Relaxed crystal structures

Na2Mo2O7 (C2/m), relaxed in HSE06:
{"group": "C2/m", "cell": {"a": 7.484, "b": 9.33, "c": 5.319, "beta": 103.69}, "sites": [["Na", "4g", 0, 0.3122, 0], ["Mo", "4i", 0.2262, 0, 0.411], ["O", "2c", 0, 0, 0.5], ["O", "4i", 0.3948, 0, 0.6971], ["O", "8j", 0.2367, 0.1513, 0.2291]]}

CaMoO4 (I41/amd), relaxed in HSE06:
{"group": "I4_1/amd", "origin": 2, "cell": {"a": 7.373, "c": 6.62}, "sites": [["Ca", "4a", 0, 0.75, 0.125], ["Mo", "4b", 0, 0.25, 0.375], ["O", "16h", 0, 0.4372, 0.2117]]}

MoB2O6 (C2), relaxed in HSE06:
{"group": "C2", "cell": {"a": 13.645, "b": 4.381, "c": 5.921, "beta": 134.53}, "sites": [["Mo", "2a", 0, 0, 0], ["B", "4c", 0.2023, 0.3413, -0.0076], ["O", "4c", 0.0988, 0.2394, -0.04], ["O", "4c", 0.2157, 0.6517, -0.0022], ["O", "4c", 0.106, 0.7769, 0.3214]]}

MoO3 (Cmcm), no spin, relaxed in HSE06:
{"group": "Cmcm", "cell": {"a": 5.589, "b": 5.638, "c": 7.226}, "sites": [["Mo", "4c", 0, 0.087, 0.25], ["O", "4a", 0, 0, 0], ["O", "8g", 0.2384, 0.2761, 0.25]]}

MoB2O6 (C2), relaxed in HSE06:
{"group": "C2", "cell": {"a": 14.046, "b": 12.89, "c": 6.221, "beta": 117.92}, "sites": [["Mo", "2b", 0, 0.005, 0.5], ["Mo", "2a", 0, 0.3362, 0], ["Mo", "2a", 0, 0.6895, 0], ["B", "4c", 0.2017, 0.1256, -0.1221], ["B", "4c", 0.1972, 0.4584, 0.0072], ["B", "4c", 0.2061, 0.7983, 0.0205], ["O", "4c", 0.1, 0.0886, -0.2558], ["O", "4c", 0.101, 0.4182, -0.0332], ["O", "4c", 0.1092, 0.7718, 0.0018], ["O", "4c", 0.2115, 0.23, -0.0793], ["O", "4c", 0.2092, 0.5639, 0.0334], ["O", "4c", 0.2195, 0.9005, -0.0182], ["O", "4c", -0.063, 0.9287, -0.3889], ["O", "4c", 0.0637, 0.2599, 0.2438], ["O", "4c", 0.0505, 0.6133, 0.2459]]}

MoB2O6 (C2), relaxed in HSE06:
{"group": "C2", "cell": {"a": 13.79, "b": 21.785, "c": 5.805, "beta": 120.82}, "sites": [["Mo", "2b", 0, 0, 0.5], ["Mo", "2a", 0, 0.2049, 0], ["Mo", "2a", 0, 0.4021, 0], ["Mo", "2a", 0, 0.606, 0], ["Mo", "2a", 0, 0.8093, 0], ["B", "4c", 0.2035, 0.0726, -0.0737], ["B", "4c", 0.1995, 0.2735, -0.0203], ["B", "4c", 0.1917, 0.4732, -0.0347], ["B", "4c", 0.2025, 0.6743, 0.0001], ["B", "4c", 0.2108, 0.8746, 0.0207], ["O", "4c", 0.0963, 0.0501, -0.2149], ["O", "4c", 0.1029, 0.2522, -0.0397], ["O", "4c", 0.0956, 0.4513, -0.0559], ["O", "4c", 0.1034, 0.6552, -0.0278], ["O", "4c", 0.1126, 0.8561, -0.001], ["O", "4c", 0.2142, 0.1347, -0.0372], ["O", "4c", 0.2098, 0.3359, -0.0284], ["O", "4c", 0.2041, 0.5358, -0.0221], ["O", "4c", 0.2163, 0.7363, -0.0046], ["O", "4c", 0.2271, 0.9369, 0.0297], ["O", "4c", -0.0742, 0.9551, -0.4116], ["O", "4c", 0.0712, 0.1598, 0.269], ["O", "4c", 0.0745, 0.3575, 0.2695], ["O", "4c", 0.0682, 0.5612, 0.2714], ["O", "4c", 0.0606, 0.7642, 0.2714]]}

MoB2O6 (C2), relaxed in HSE06:
{"group": "C2", "cell": {"a": 27.375, "b": 8.64, "c": 5.754, "beta": 122.33}, "sites": [["Mo", "2b", 0, 0, 0.5], ["Mo", "2a", 0, 0.5177, 0], ["Mo", "4c", 0.2459, 0.2752, -0.0422], ["B", "4c", 0.1046, 0.183, -0.0436], ["B", "4c", 0.1441, 0.4394, -0.0416], ["B", "4c", 0.1051, 0.6887, 0.0186], ["B", "4c", 0.16, 0.9359, 0.0984], ["O", "4c", 0.0503, 0.1248, -0.2046], ["O", "4c", 0.1813, 0.3876, -0.1136], ["O", "4c", 0.0559, 0.6376, -0.0032], ["O", "4c", 0.2123, 0.8804, 0.1628], ["O", "4c", 0.1529, 0.0935, 0.0802], ["O", "4c", 0.1097, 0.3403, -0.009], ["O", "4c", 0.1419, 0.5951, -0.0088], ["O", "4c", 0.1155, 0.8442, 0.0551], ["O", "4c", -0.0373, 0.8863, -0.4134], ["O", "4c", 0.0329, 0.4039, 0.2783], ["O", "4c", 0.2877, 0.2299, 0.2902], ["O", "4c", 0.222, 0.1084, -0.2182]]}

MoB2O6 (C2), relaxed in HSE06:
{"group": "C2", "cell": {"a": 46.717, "b": 8.641, "c": 5.753, "beta": 108.23}, "sites": [["Mo", "2b", 0, 0.0229, 0.5], ["Mo", "2a", 0, 0.502, 0], ["Mo", "4c", 0.1322, 0.2741, 0.4523], ["Mo", "4c", 0.1274, 0.7745, 0.495], ["Mo", "4c", 0.2516, 0.0151, 0.4838], ["B", "4c", 0.0551, 0.1922, -0.1125], ["B", "4c", 0.0835, 0.439, 0.031], ["B", "4c", 0.0544, 0.6855, -0.0493], ["B", "4c", 0.0751, 0.9417, 0.0972], ["B", "4c", 0.1838, 0.4385, -0.137], ["B", "4c", 0.1759, 0.9377, -0.0729], ["B", "4c", 0.1988, 0.6853, 0.1001], ["B", "4c", 0.2041, 0.185, 0.0573], ["O", "4c", 0.0295, 0.1427, -0.2827], ["O", "4c", 0.1105, 0.384, 0.1747], ["O", "4c", 0.026, 0.6269, -0.1027], ["O", "4c", 0.0944, 0.8902, 0.3135], ["O", "4c", 0.0741, 0.0972, 0.0553], ["O", "4c", 0.0607, 0.3477, -0.1049], ["O", "4c", 0.0797, 0.5966, 0.0225], ["O", "4c", 0.057, 0.8426, -0.0678], ["O", "4c", -0.0168, 0.9092, -0.3464], ["O", "4c", 0.0196, 0.3883, 0.2307], ["O", "4c", 0.1456, 0.1135, 0.3582], ["O", "4c", 0.11, 0.219, -0.3856], ["O", "4c", 0.1487, 0.7205, 0.3242], ["O", "4c", 0.1142, 0.6129, -0.4118], ["O", "4c", 0.1649, 0.387, -0.3545], ["O", "4c", 0.1495, 0.8843, -0.231], ["O", "4c", 0.216, 0.6265, 0.3181], ["O", "4c", 0.2305, 0.1285, 0.2091], ["O", "4c", 0.185, 0.5952, -0.0987], ["O", "4c", 0.1963, 0.8427, 0.0823], ["O", "4c", 0.1805, 0.0941, -0.0681], ["O", "4c", 0.2016, 0.3425, 0.0358], ["O", "4c", 0.2656, 0.8566, 0.3883], ["O", "4c", 0.229, 0.958, -0.3582]]}
